Tetragonal KGaF4 from first principles

KGaF4 was modelled from CsGaF4 (P4/mmm; itself a constructed crystal) by replacing Cs by K.

We optimised the atoms and lattice with plane-wave HSE06 in VASP, keeping the symmetry. For comparison we relaxed it with r2SCAN (VASP) and the machine-learned potential PET-MAD-S 1.6.

Computing times, on virtual CPUs of a shared Intel Xeon server
Method | k-points | One run
HSE06 (VASP) | 4×4×3 | 8.3 min on 2 CPUs
r2SCAN (VASP) | 7×7×4 | 2.3 min on 1 CPU
DD-RSH-CAM (VASP) | 4×4×3 | 2.4 min on 4 CPUs
HSE06+BSE (VASP) | 7×7×4 | 5.7 min on 16 CPUs
PET-MAD-S 1.6 | n/a | under 1 s on 1 CPU
One run is the wall time to compute the 6-atom cell from scratch, at fixed geometry with those k-points, plus any analysis of its bands, orbitals and charges, which differs between methods. One run of DD-RSH-CAM (VASP) leaves out the run for its permittivity. Semilocal runs correct the energies, forces and stresses of HSE06 (VASP) for a coarse k-mesh, and a single run's time leaves them out. The time of a method with +BSE in its name includes its semilocal bands and screening, but not the run whose gap it borrows.

A machine-learned potential finds that this structure, once disturbed, distorts and gains at least 31 meV per atom. The HSE06 k-mesh is coarse, which can put its gap about 0.05 eV off.

data_KGaF4
_symmetry_space_group_name_H-M 'P4/mmm'
_symmetry_Int_Tables_number 123
_cell_length_a 3.819
_cell_length_b 3.819
_cell_length_c 6.324
_cell_angle_alpha 90
_cell_angle_beta 90
_cell_angle_gamma 90
loop_
_atom_site_label
_atom_site_fract_x
_atom_site_fract_y
_atom_site_fract_z
F1 0 0.5 0.5
F2 0.5 0.5 0.208
Ga1 0.5 0.5 0.5
K1 0 0 0

K has 8 F at 3.00 Å; Ga has 6 F at 1.85 to 1.91 Å.

Property | HSE06 | r2SCAN | PET-MAD-S 1.6
Band gap (eV) | 7.58 | 6.22 | n/a
Formation energy (eV/atom) | −2.863 | −2.984 | −2.999
Volume per atom (Å³) | 15.37 | 15.05 | 14.91
Harmonic-mean electron mass (m_e) | n/a | 0.527 | n/a
Harmonic-mean hole mass (m_e) | n/a | 1.46 | n/a
Highest TO phonon at Γ (cm⁻¹) | n/a | n/a | 585

In HSE06 the gap is indirect; the conduction edge is mainly Ga s and F s. In VASP, PBEsol gives a volume per atom of 15.18 Å³ (while in GPAW it gives 15.57 Å³). The hybrid DD-RSH-CAM in the program VASP disagrees on the band gap, giving 12.04 eV. TASK in the program GPAW has no result, as it didn't converge within the allowed steps. Excitons were added by the Bethe-Salpeter equation (HSE06+BSE, in VASP), on PBEsol bands moved rigidly to the gap of HSE06. In tests, such excitons' binding energies lay up to 35% above those of published calculations. The ions are held still. In a polar crystal their screening weakens the real binding, at times severalfold if it is well under 1 eV. The equation's k-mesh and limited bands can put its refractive index 5% off, or 10% near the absorption edge. HSE06's gap is often 1 to 3 eV too narrow in a wide-gap crystal, and about 1 eV in a thin film, which puts the excitons too low by as much, and an index up to 15% too high. In HSE06+BSE, the lowest direct exciton's binding energy is 1.88 eV, the lowest bright exciton's energy is 6.22 eV and the mean refractive index at 589 nm is 1.48. The binding energy counts from the smallest direct gap, and that exciton is dark or weak.

At 0 K, PBEsol in the program GPAW finds it unstable against strain.